Relaxed structures from a DFT study of interstitial H in amorphous InGaZnO4 of low density (5.24 g/cm³)

They can include metastable forms and reference structures, such as a clean host or a free molecule. Learned potentials proposed many of the starting structures, and made any amorphous part.

A periodic cell (24 Ga, 24 In, 96 O and 24 Zn atoms), relaxed in r2SCAN:
168
Lattice="13.4749 0 0 0 13.4749 0 0 0 13.4749" pbc="T T T"
O 8.348 3.632 0.122
In 7.098 5.431 0.179
O 9.448 12.228 0.196
O 2.814 5.514 0.268
O 10.908 1.377 0.442
Zn 12.034 6.009 0.439
O 5.522 7.243 0.407
O 1.32 8.839 0.509
O 13.316 0.074 0.829
O 11.61 4.144 0.833
Zn 10.484 8.897 0.898
O 2.838 0.491 1.107
In 1.426 6.887 1.114
O 10.703 7.046 1.284
O 8.72 9.5 1.353
Zn 0.296 10.164 1.399
In 9.791 2.89 1.551
O 1.446 3.768 1.719
Ga 1.285 13.132 1.831
Zn 8.897 12.861 1.934
Zn 11.813 0.695 2.049
O 7.609 6.066 2.044
O 12.044 9.532 1.978
O 13.19 6.3 2.212
Zn 5.229 6.868 2.244
O 1.43 11.383 2.291
O 7.24 11.763 2.339
O 5.247 4.908 2.407
Zn 9.472 6.035 2.411
O 9.078 1.135 2.502
In 13.043 4.06 2.508
O 2.931 6.771 2.542
In 3.238 4.483 2.687
Ga 3.394 0.94 2.898
Ga 8.328 10.329 2.899
O 11.792 2.385 3.009
O 9.405 4.127 3.17
In 11.838 7.655 3.292
O 12.392 12.86 3.423
O 1.767 0.275 3.515
In 7.114 4.6 3.491
O 9.658 11.569 3.469
O 4.899 0.175 3.627
O 3.616 2.602 3.556
In 11.714 10.914 3.576
Ga 6.191 12.378 3.69
O 6.744 2.7 4.014
O 10.142 6.756 4.031
Zn 8.208 1.53 4.145
O 5.021 7.496 4.086
Ga 3.211 7.095 4.316
O 8.039 9.268 4.383
O 5.549 10.81 4.427
In 1.425 11.815 4.414
O 11.049 9.275 4.536
O 0.137 10.179 4.497
O 13.048 4.276 4.575
Zn 5.121 2.074 4.667
In 10.886 3.312 4.725
O 2.889 5.306 4.739
O 7.454 13.153 4.972
O 7.713 5.659 5.214
O 12.951 7.286 5.153
In 6.193 8.743 5.191
In 12.369 0.276 5.3
O 2.282 8.257 5.338
Zn 9.195 12.136 5.353
O 9.372 2.166 5.505
Ga 9.552 9.171 5.531
Ga 0.493 8.746 5.562
Ga 9.469 6.145 5.676
Ga 12.596 5.617 5.81
Ga 4.585 11.139 5.936
O 2.903 11.744 5.88
O 10.863 4.992 6.016
O 12.196 2.101 6.138
O 0.477 12.746 6.095
Zn 0.344 3.118 6.199
O 10.691 12.982 6.218
Ga 3.161 4.535 6.349
O 5.402 1.421 6.522
Ga 6.686 0.116 6.636
O 4.981 4.294 6.555
O 9.707 7.746 6.608
O 4.653 9.424 6.577
O 9.249 10.623 6.636
O 2.272 2.909 6.672
In 6.707 5.532 7.048
O 6.786 7.759 7.013
Zn 2.849 8.733 7.139
O 5.74 12.063 7.059
In 9.938 1.202 7.195
O 0.04 4.82 7.161
O 0.902 9.224 7.334
In 1.909 12.583 7.558
Ga 5.554 2.868 7.656
O 8.053 0.374 7.803
O 7.237 3.458 7.814
O 2.666 5.569 7.828
O 8.732 5.685 7.838
Zn 8.583 7.607 8.15
Zn 5.552 8.606 8.212
Zn 10.027 10.899 8.319
Ga 2.608 2.384 8.446
O 10.15 2.87 8.525
Ga 8.757 4.063 8.682
Ga 1.03 5.062 8.662
O 3.651 8.255 8.809
O 3.518 11.657 8.802
Ga 5.337 11.737 8.836
O 2.235 0.664 8.901
O 5.954 5.954 9.02
In 0.097 9.852 9.048
O 4.334 2.805 9.052
O 10.293 0.175 9.198
In 3.956 6.263 9.312
O 0.689 11.856 9.256
O 1.405 3.398 9.406
O 5.985 10.087 9.374
O 11.661 10.717 9.404
Zn 12.274 12.785 9.542
O 12.672 1.214 9.632
O 0.34 6.394 9.634
Ga 8.315 13.215 9.566
O 8.666 8.594 9.741
O 8.792 11.423 9.735
Ga 10.978 1.856 9.812
O 6.383 12.887 9.775
Ga 7.633 10.077 10.176
O 8.322 4.331 10.436
In 2.515 12.441 10.478
Zn 0.586 2.067 10.575
Zn 6.988 5.773 10.643
Zn 3.716 9.111 10.603
O 3.286 5.166 10.904
O 13.433 8.947 10.984
Zn 5.731 0.476 11.163
In 4.559 3.491 11.156
Ga 0.674 7.011 11.247
O 5.043 7.847 11.159
O 8.352 0.604 11.254
O 2.63 10.508 11.339
O 10.459 2.303 11.505
O 6.13 2.239 11.551
Zn 9.107 8.1 11.583
In 11.815 10.386 11.562
O 11.816 12.598 11.644
In 8.168 2.736 11.721
O 2.288 7.811 11.677
O 4.006 13.351 11.71
O 1.336 0.176 11.851
O 7.439 9.822 11.999
O 5.748 5.008 12.108
O 7.853 6.811 12.127
O 0.108 2.953 12.19
Ga 1.423 9.502 12.272
In 10.09 0.212 12.377
O 3.061 2.642 12.395
O 10.364 9.281 12.426
In 4.086 6.488 12.455
Zn 6.412 8.278 12.51
Ga 13.383 12.79 12.656
Ga 2.912 0.873 12.778
O 0.162 6.143 12.805
O 0.064 10.923 12.827
Zn 11.835 2.836 12.863
In 1.579 4.027 13.056
Zn 8.55 10.649 13.266

A periodic cell (24 Ga, 1 H, 24 In, 96 O and 24 Zn atoms, charge +1), relaxed in r2SCAN:
169
Lattice="13.4749 0 0 0 13.4749 0 0 0 13.4749" pbc="T T T"
O 8.314 3.634 0.091
In 7.113 5.473 0.161
O 9.45 12.219 0.189
O 2.857 5.479 0.346
O 5.541 7.235 0.423
O 10.867 1.343 0.52
Zn 12.106 5.898 0.528
O 1.333 8.834 0.531
O 13.406 0.142 0.758
Zn 10.517 8.842 0.913
O 2.918 0.458 1.049
O 11.631 4.026 0.998
In 1.445 6.886 1.145
O 10.774 6.992 1.307
O 8.755 9.46 1.369
Zn 0.311 10.163 1.425
In 9.668 2.84 1.51
O 1.476 3.711 1.775
Ga 1.35 13.116 1.768
Zn 8.87 12.848 1.913
Zn 11.919 0.647 1.993
O 7.723 6.05 2.009
O 12.078 9.488 1.986
Zn 5.137 6.92 2.246
O 13.249 6.234 2.264
O 1.476 11.38 2.273
O 7.231 11.718 2.332
O 8.753 1.166 2.403
Zn 9.569 5.955 2.418
O 5.293 4.943 2.458
In 13.091 3.944 2.613
O 2.975 6.799 2.565
In 3.259 4.504 2.694
Ga 3.436 0.948 2.832
H 6.481 2.332 2.897
Ga 8.348 10.312 2.897
O 9.415 4.038 3.181
O 11.98 2.111 3.307
In 11.865 7.613 3.306
O 12.509 12.764 3.314
O 1.805 0.316 3.438
O 9.662 11.587 3.429
O 3.716 2.61 3.497
In 7.134 4.726 3.506
O 4.973 0.239 3.576
In 11.703 10.889 3.578
Ga 6.196 12.364 3.675
O 6.704 2.642 3.787
O 10.233 6.593 4.077
O 5.032 7.484 4.124
Zn 8.327 1.446 4.216
Ga 3.214 7.096 4.36
O 10.958 9.23 4.446
O 8.015 9.314 4.421
O 5.488 10.839 4.424
In 1.337 11.882 4.376
O 0.104 10.195 4.537
O 12.948 4.279 4.636
O 2.882 5.299 4.746
Zn 5.042 2.038 4.758
In 10.85 3.376 4.79
O 7.468 13.157 4.948
In 12.395 0.518 5.023
O 12.941 7.306 5.193
In 6.154 8.802 5.202
O 7.727 5.607 5.258
Zn 9.235 12.141 5.333
O 2.279 8.257 5.366
Ga 9.54 9.2 5.55
O 9.257 2.309 5.575
Ga 0.496 8.764 5.586
Ga 9.48 6.142 5.751
Ga 12.569 5.65 5.873
Ga 4.516 11.185 5.93
O 2.826 11.761 5.852
O 10.714 13.161 5.916
O 0.445 12.959 5.983
O 10.858 4.999 6.17
O 12.096 2.139 6.27
Zn 0.262 3.114 6.359
Ga 3.146 4.527 6.364
O 5.494 1.44 6.512
O 4.98 4.239 6.499
Ga 6.745 0.091 6.641
O 9.674 7.773 6.619
O 4.628 9.473 6.589
O 2.235 2.912 6.686
O 9.348 10.668 6.652
O 6.745 7.767 7.019
O 5.727 12.081 7.023
In 6.668 5.541 7.077
In 10.067 1.231 7.152
O 0.067 4.87 7.195
Zn 2.835 8.782 7.164
O 0.897 9.245 7.356
In 1.809 12.628 7.494
O 8.152 0.357 7.741
Ga 5.556 2.872 7.686
O 7.224 3.487 7.842
O 8.704 5.711 7.843
O 2.701 5.554 7.856
Zn 8.534 7.629 8.159
Zn 5.528 8.652 8.213
Zn 10.008 10.764 8.411
Ga 2.59 2.382 8.457
O 10.139 2.863 8.563
Ga 8.769 4.076 8.678
Ga 1.06 5.078 8.701
O 3.497 11.662 8.735
O 3.644 8.282 8.825
Ga 5.313 11.768 8.805
O 2.225 0.657 8.866
O 5.923 5.927 9.037
O 4.323 2.793 9.054
In 0.104 9.83 9.092
O 10.357 0.168 9.156
O 0.648 11.866 9.208
O 1.401 3.4 9.429
In 3.943 6.305 9.359
O 5.961 10.125 9.389
O 11.658 10.65 9.458
Zn 12.268 12.79 9.536
Ga 8.358 13.231 9.51
O 12.689 1.23 9.68
O 0.384 6.418 9.668
O 8.688 8.675 9.709
O 6.397 12.944 9.673
Ga 10.991 1.855 9.837
O 8.79 11.444 9.766
Ga 7.606 10.121 10.196
O 8.345 4.351 10.437
In 2.51 12.447 10.408
Zn 0.591 2.085 10.627
Zn 6.986 5.764 10.64
Zn 3.73 9.135 10.621
O 3.273 5.173 10.932
O 13.449 8.925 11.034
Zn 5.742 0.493 11.089
O 8.379 0.617 11.201
In 4.557 3.502 11.155
O 5.033 7.843 11.168
Ga 0.695 6.997 11.3
O 2.597 10.512 11.302
O 6.131 2.247 11.532
O 10.483 2.272 11.556
Zn 9.103 8.13 11.552
In 11.826 10.373 11.603
O 11.822 12.593 11.648
O 4.023 13.348 11.629
In 8.168 2.733 11.683
O 2.31 7.798 11.732
O 1.358 0.18 11.799
O 7.438 9.825 12.009
O 5.748 5.017 12.115
O 7.851 6.836 12.098
O 0.106 2.956 12.251
Ga 1.436 9.504 12.295
In 10.088 0.195 12.371
O 3.064 2.638 12.386
In 4.08 6.483 12.481
Zn 6.406 8.286 12.507
O 10.356 9.277 12.451
Ga 13.415 12.792 12.613
Ga 2.946 0.857 12.722
O 0.083 10.932 12.842
Zn 11.853 2.779 12.941
O 0.208 6.085 12.851
In 1.597 4.011 13.107
Zn 8.592 10.606 13.28

A periodic cell (24 Ga, 1 H, 24 In, 96 O and 24 Zn atoms, charge +1), relaxed in HSE06:
169
Lattice="13.4749 0 0 0 13.4749 0 0 0 13.4749" pbc="T T T"
O 8.338 3.628 0.072
In 7.151 5.477 0.123
O 9.402 12.249 0.164
O 2.82 5.505 0.29
O 5.544 7.204 0.412
O 10.882 1.35 0.525
Zn 12.078 5.915 0.52
O 1.378 8.822 0.513
O 13.419 0.086 0.783
Zn 10.525 8.856 0.907
O 11.633 4.039 0.993
O 2.917 0.428 1.064
In 1.422 6.875 1.125
O 10.754 7.005 1.315
O 8.768 9.486 1.368
Zn 0.337 10.129 1.411
In 9.666 2.833 1.504
O 1.483 3.742 1.808
Ga 1.364 13.069 1.79
Zn 8.837 12.853 1.9
Zn 11.953 0.665 2.005
O 7.712 5.985 1.99
O 12.096 9.488 1.989
Zn 5.1 6.902 2.228
O 13.233 6.246 2.256
O 1.462 11.345 2.322
O 7.222 11.712 2.346
O 8.739 1.174 2.386
Zn 9.56 5.938 2.416
O 5.251 4.95 2.547
In 13.078 3.968 2.603
O 2.932 6.758 2.564
Ga 3.432 0.928 2.838
In 3.238 4.494 2.785
H 6.503 2.33 2.878
Ga 8.356 10.318 2.901
O 9.436 4.018 3.172
O 12 2.134 3.299
In 11.844 7.609 3.296
O 12.487 12.766 3.349
O 1.819 0.277 3.449
O 9.665 11.594 3.425
O 3.697 2.585 3.514
In 7.114 4.723 3.51
O 4.983 0.238 3.562
In 11.706 10.884 3.566
Ga 6.198 12.362 3.689
O 6.705 2.646 3.767
O 10.222 6.59 4.065
O 4.989 7.549 4.085
Zn 8.327 1.453 4.203
Ga 3.192 7.119 4.341
O 10.919 9.228 4.389
O 7.994 9.326 4.418
O 5.477 10.857 4.447
In 1.329 11.871 4.413
O 12.95 4.298 4.618
O 0.065 10.223 4.604
Zn 5.057 2.004 4.737
In 10.866 3.364 4.779
O 2.884 5.328 4.783
O 7.467 13.164 4.956
In 12.39 0.496 5.056
O 12.912 7.317 5.185
In 6.131 8.815 5.185
O 7.727 5.581 5.255
Zn 9.251 12.14 5.329
O 2.251 8.262 5.357
Ga 9.531 9.191 5.527
O 9.284 2.293 5.557
Ga 0.473 8.761 5.601
Ga 9.478 6.132 5.729
Ga 12.558 5.656 5.857
O 2.82 11.765 5.879
Ga 4.51 11.191 5.954
O 0.463 12.98 6.001
O 10.712 13.166 5.952
O 10.854 4.991 6.141
O 12.111 2.141 6.247
Zn 0.27 3.133 6.337
Ga 3.143 4.554 6.396
O 5.515 1.466 6.508
O 4.973 4.288 6.547
Ga 6.747 0.102 6.647
O 9.674 7.764 6.59
O 4.618 9.475 6.584
O 9.377 10.657 6.631
O 2.247 2.934 6.702
O 6.745 7.772 6.978
O 5.712 12.109 7.034
In 6.683 5.556 7.078
In 10.051 1.239 7.154
O 0.07 4.887 7.171
Zn 2.827 8.759 7.16
O 0.878 9.19 7.381
In 1.825 12.659 7.508
Ga 5.555 2.892 7.684
O 8.144 0.372 7.755
O 7.217 3.511 7.85
O 8.711 5.712 7.843
O 2.679 5.577 7.879
Zn 8.55 7.634 8.136
Zn 5.536 8.645 8.197
Zn 10.021 10.781 8.395
Ga 2.599 2.395 8.467
O 10.134 2.861 8.559
Ga 8.771 4.081 8.673
Ga 1.031 5.092 8.694
O 3.662 8.252 8.81
O 3.516 11.69 8.754
Ga 5.33 11.771 8.818
O 2.243 0.67 8.871
O 5.95 5.992 9.025
O 10.363 0.178 9.148
O 4.332 2.802 9.061
In 0.099 9.861 9.077
O 0.663 11.875 9.194
In 3.966 6.283 9.348
O 1.401 3.418 9.416
O 5.994 10.126 9.355
O 11.67 10.672 9.455
Zn 12.28 12.809 9.548
Ga 8.365 13.233 9.517
O 12.681 1.248 9.701
O 0.29 6.359 9.698
O 8.701 8.675 9.692
O 8.795 11.446 9.743
O 6.415 12.931 9.702
Ga 10.978 1.856 9.836
Ga 7.622 10.119 10.179
O 8.345 4.33 10.433
In 2.52 12.438 10.42
Zn 0.552 2.164 10.618
Zn 6.996 5.755 10.632
Zn 3.692 9.098 10.605
O 3.334 5.15 10.915
O 13.441 8.942 11
Zn 5.752 0.461 11.129
O 8.419 0.631 11.197
In 4.578 3.477 11.177
O 5.015 7.843 11.185
Ga 0.653 7 11.29
O 2.59 10.502 11.292
O 6.144 2.225 11.541
Zn 9.117 8.138 11.532
O 10.5 2.276 11.557
In 11.834 10.37 11.589
In 8.171 2.725 11.681
O 2.281 7.785 11.677
O 11.83 12.587 11.667
O 4.03 13.321 11.651
O 1.379 0.13 11.831
O 7.45 9.815 11.989
O 5.772 4.999 12.114
O 7.865 6.84 12.087
O 0.137 2.957 12.291
Ga 1.432 9.487 12.273
In 10.109 0.207 12.383
O 3.097 2.609 12.421
O 10.376 9.281 12.44
In 4.09 6.465 12.464
Zn 6.401 8.281 12.497
Ga 13.425 12.763 12.629
Ga 2.951 0.823 12.738
O 0.076 10.904 12.838
Zn 11.854 2.804 12.938
O 0.159 6.147 12.853
In 1.641 3.96 13.157
Zn 8.574 10.615 13.278

A periodic cell (24 Ga, 1 H, 24 In, 96 O and 24 Zn atoms, charge +1), relaxed in r2SCAN:
169
Lattice="13.4749 0 0 0 13.4749 0 0 0 13.4749" pbc="T T T"
O 8.352 3.607 0.134
In 7.131 5.437 0.156
O 2.832 5.495 0.296
O 10.874 1.353 0.424
Zn 12.048 6 0.444
O 5.545 7.22 0.412
O 1.375 8.835 0.523
O 13.329 0.067 0.839
O 11.601 4.141 0.853
Zn 10.525 8.896 0.927
O 2.853 0.481 1.13
In 1.441 6.879 1.128
O 10.711 7.046 1.278
O 8.844 9.678 1.411
Zn 0.339 10.162 1.383
Zn 8.369 13.14 1.48
In 9.793 2.848 1.563
O 1.442 3.76 1.745
Ga 1.297 13.13 1.846
Zn 11.821 0.686 2.012
O 7.638 6.045 2.027
O 12.099 9.531 1.991
O 13.199 6.293 2.219
Zn 5.215 6.863 2.248
O 1.412 11.385 2.341
O 5.246 4.912 2.44
Zn 9.497 5.988 2.394
O 7.209 11.848 2.378
O 9.06 1.011 2.52
In 13.035 4.046 2.517
O 2.95 6.783 2.552
In 3.234 4.493 2.701
Ga 3.375 0.965 2.927
Ga 8.33 10.456 2.929
O 11.763 2.358 3.003
O 9.388 4.078 3.169
In 11.845 7.635 3.288
H 9.64 12.58 3.372
O 12.332 12.856 3.414
O 1.75 0.287 3.531
In 7.114 4.585 3.479
O 3.601 2.622 3.588
In 11.824 10.884 3.619
O 4.878 0.204 3.67
O 9.679 11.66 3.701
Ga 6.155 12.408 3.768
O 6.739 2.665 3.96
O 10.191 6.665 4.019
O 5.034 7.506 4.093
Zn 8.199 1.507 4.175
Ga 3.224 7.101 4.329
O 10.924 9.283 4.408
O 8.03 9.403 4.406
O 5.51 10.822 4.434
In 1.447 11.822 4.446
O 13.004 4.275 4.581
O 0.138 10.182 4.587
Zn 5.117 2.11 4.687
In 10.878 3.321 4.726
O 2.878 5.318 4.75
O 7.446 13.136 5.029
O 7.719 5.645 5.202
O 12.911 7.303 5.182
In 6.188 8.774 5.186
In 12.364 0.287 5.286
O 2.29 8.257 5.354
O 9.375 2.158 5.5
Ga 0.506 8.717 5.61
Ga 9.538 9.178 5.55
Ga 9.473 6.125 5.666
Zn 9.088 12.137 5.747
Ga 12.567 5.618 5.825
O 2.89 11.739 5.923
Ga 4.569 11.135 5.967
O 10.845 4.968 6.063
O 0.477 12.776 6.09
O 12.178 2.101 6.154
Zn 0.331 3.119 6.224
O 10.71 13.003 6.242
Ga 3.148 4.542 6.357
O 5.394 1.456 6.546
O 4.975 4.313 6.559
O 9.733 7.728 6.577
O 4.66 9.42 6.594
Ga 6.655 0.149 6.676
O 2.264 2.914 6.685
O 9.262 10.525 6.787
In 6.705 5.551 7.034
O 6.822 7.79 6.993
O 5.731 12.072 7.065
In 10.004 1.244 7.202
O 0.037 4.83 7.162
Zn 2.859 8.727 7.159
O 0.914 9.193 7.375
In 1.88 12.598 7.583
O 8.12 0.303 7.74
Ga 5.546 2.904 7.68
O 7.239 3.47 7.819
O 2.657 5.571 7.839
O 8.715 5.712 7.85
Zn 8.589 7.628 8.125
Zn 5.564 8.576 8.219
Ga 2.603 2.393 8.461
O 10.17 2.911 8.521
Zn 9.949 10.531 8.556
Ga 8.761 4.084 8.68
Ga 1.019 5.065 8.67
O 3.666 8.247 8.82
O 3.505 11.654 8.81
Ga 5.32 11.746 8.841
O 2.244 0.671 8.923
O 5.953 6.03 8.992
O 4.328 2.83 9.071
In 0.119 9.836 9.087
O 10.32 0.219 9.23
In 3.944 6.252 9.325
O 0.665 11.859 9.27
O 1.397 3.404 9.419
O 5.975 10.089 9.377
O 11.671 10.644 9.476
Zn 12.232 12.779 9.537
Ga 8.344 13.239 9.534
O 12.694 1.214 9.647
O 0.338 6.396 9.649
O 8.817 8.769 9.635
O 6.386 12.921 9.727
Ga 11.021 1.91 9.806
O 8.793 11.468 9.84
Ga 7.604 10.13 10.188
O 8.314 4.352 10.429
In 2.521 12.443 10.491
Zn 0.603 2.064 10.6
Zn 6.974 5.783 10.618
Zn 3.74 9.11 10.602
O 3.287 5.159 10.923
O 13.462 8.924 11.029
Zn 5.743 0.487 11.138
O 8.346 0.69 11.175
In 4.552 3.486 11.185
O 5.049 7.831 11.161
Ga 0.694 6.992 11.264
O 2.643 10.498 11.333
O 10.484 2.351 11.495
Zn 9.105 8.151 11.523
O 6.112 2.238 11.606
In 11.864 10.365 11.606
In 8.149 2.766 11.71
O 2.313 7.787 11.689
O 11.825 12.584 11.668
O 4.026 13.344 11.717
O 1.356 0.173 11.868
O 7.47 9.749 11.982
O 5.771 5.016 12.095
O 7.886 6.828 12.076
O 0.115 2.936 12.22
In 10.11 0.263 12.254
Ga 1.464 9.48 12.282
O 3.062 2.632 12.42
In 4.087 6.479 12.467
Zn 6.41 8.246 12.505
O 10.334 9.341 12.457
Ga 13.4 12.793 12.66
Ga 2.937 0.861 12.796
O 0.183 6.129 12.826
O 0.1 10.926 12.85
Zn 11.833 2.851 12.873
In 1.583 4.014 13.084
Zn 8.628 10.608 13.199
O 9.152 12.373 13.456

A periodic cell (24 Ga, 1 H, 24 In, 96 O and 24 Zn atoms, charge +1), relaxed in HSE06:
169
Lattice="13.4749 0 0 0 13.4749 0 0 0 13.4749" pbc="T T T"
O 8.38 3.609 0.115
In 7.184 5.44 0.115
O 2.771 5.518 0.225
O 10.903 1.362 0.424
Zn 11.993 6.035 0.423
O 5.543 7.193 0.396
O 1.442 8.835 0.509
O 11.595 4.167 0.828
O 13.329 0.007 0.879
Zn 10.535 8.924 0.922
In 1.403 6.875 1.093
O 2.844 0.452 1.162
O 10.668 7.072 1.292
O 8.854 9.711 1.402
Zn 0.375 10.13 1.369
Zn 8.317 13.153 1.463
In 9.814 2.852 1.559
O 1.447 3.772 1.779
Ga 1.301 13.087 1.882
Zn 11.842 0.7 2.038
O 7.596 6.008 2.012
O 12.125 9.531 1.99
O 13.168 6.31 2.202
Zn 5.26 6.829 2.24
Zn 9.459 5.994 2.401
O 1.387 11.354 2.403
O 7.198 11.85 2.392
O 9.052 1.018 2.486
In 13.019 4.092 2.487
O 5.208 4.907 2.542
O 2.871 6.72 2.55
In 3.209 4.492 2.795
Ga 3.364 0.947 2.95
Ga 8.332 10.462 2.924
O 11.744 2.413 2.951
O 9.375 4.072 3.155
In 11.817 7.63 3.272
H 9.645 12.581 3.345
In 7.11 4.562 3.483
O 12.296 12.863 3.471
O 1.755 0.251 3.558
O 3.581 2.602 3.611
In 11.842 10.877 3.602
O 4.883 0.202 3.663
O 9.679 11.67 3.685
Ga 6.154 12.406 3.784
O 6.744 2.653 3.962
O 10.171 6.672 4.014
O 4.993 7.581 4.033
Zn 8.216 1.512 4.151
Ga 3.202 7.128 4.292
O 10.886 9.291 4.341
O 8.008 9.408 4.392
O 13.012 4.298 4.542
O 5.502 10.838 4.462
In 1.441 11.811 4.497
Zn 5.122 2.09 4.677
In 10.909 3.301 4.715
O 0.101 10.211 4.658
O 2.895 5.354 4.793
O 7.445 13.133 5.045
O 7.72 5.614 5.202
O 12.885 7.315 5.163
In 6.163 8.785 5.164
O 2.265 8.265 5.337
In 12.357 0.239 5.364
O 9.418 2.124 5.472
Ga 9.531 9.159 5.514
Ga 0.486 8.711 5.619
Ga 9.472 6.109 5.652
Zn 9.11 12.122 5.711
Ga 12.566 5.622 5.796
O 10.852 4.957 6.026
Ga 4.565 11.137 5.996
O 2.895 11.76 5.953
O 12.233 2.104 6.085
O 0.49 12.769 6.139
Zn 0.366 3.139 6.177
O 10.689 13.011 6.305
Ga 3.158 4.576 6.393
O 5.408 1.472 6.55
O 9.734 7.719 6.546
O 4.979 4.351 6.607
O 4.647 9.414 6.583
Ga 6.648 0.149 6.683
O 2.293 2.94 6.698
O 9.293 10.51 6.749
O 6.819 7.793 6.948
In 6.721 5.562 7.034
O 0.065 4.85 7.116
O 5.718 12.087 7.089
In 9.938 1.244 7.212
Zn 2.848 8.689 7.154
O 0.894 9.135 7.395
In 1.908 12.628 7.612
Ga 5.553 2.917 7.683
O 8.078 0.345 7.783
O 7.242 3.49 7.822
O 8.728 5.714 7.845
O 2.652 5.601 7.866
Zn 8.602 7.636 8.096
Zn 5.571 8.572 8.2
Ga 2.62 2.408 8.469
O 10.162 2.905 8.509
Zn 9.965 10.558 8.525
Ga 8.766 4.092 8.677
Ga 1 5.087 8.651
O 3.684 8.22 8.805
O 3.522 11.687 8.84
O 2.257 0.692 8.936
Ga 5.335 11.745 8.867
O 5.982 6.079 8.983
O 4.346 2.828 9.08
In 0.115 9.87 9.064
O 10.312 0.227 9.227
In 3.977 6.239 9.325
O 0.686 11.866 9.271
O 1.403 3.431 9.395
O 6.002 10.083 9.351
O 11.682 10.672 9.466
O 8.824 8.762 9.619
Zn 12.239 12.795 9.553
Ga 8.344 13.238 9.557
O 12.68 1.231 9.659
O 0.248 6.342 9.666
Ga 11 1.906 9.8
O 8.796 11.463 9.807
O 6.403 12.889 9.781
Ga 7.621 10.123 10.17
O 8.318 4.334 10.425
In 2.528 12.426 10.52
Zn 0.557 2.156 10.568
Zn 6.983 5.773 10.614
Zn 3.706 9.07 10.59
O 3.36 5.128 10.907
O 13.457 8.954 10.987
Zn 5.751 0.452 11.191
O 8.388 0.704 11.182
In 4.583 3.458 11.203
Ga 0.642 7.006 11.242
O 5.031 7.815 11.173
O 2.646 10.484 11.333
O 10.502 2.355 11.493
Zn 9.117 8.164 11.507
O 6.133 2.213 11.613
O 2.282 7.773 11.629
In 11.873 10.365 11.588
In 8.159 2.76 11.71
O 11.831 12.581 11.69
O 4.037 13.303 11.754
O 1.381 0.109 11.923
O 7.487 9.735 11.961
O 5.8 4.994 12.101
O 7.903 6.83 12.067
O 0.15 2.944 12.246
In 10.131 0.274 12.279
Ga 1.465 9.46 12.262
O 10.351 9.356 12.447
O 3.115 2.586 12.461
In 4.095 6.454 12.459
Zn 6.404 8.238 12.492
Ga 13.405 12.762 12.69
Ga 2.948 0.813 12.827
O 0.1 6.255 12.825
Zn 11.842 2.876 12.863
O 0.087 10.895 12.85
In 1.646 3.927 13.145
Zn 8.623 10.621 13.187
O 9.1 12.405 13.429
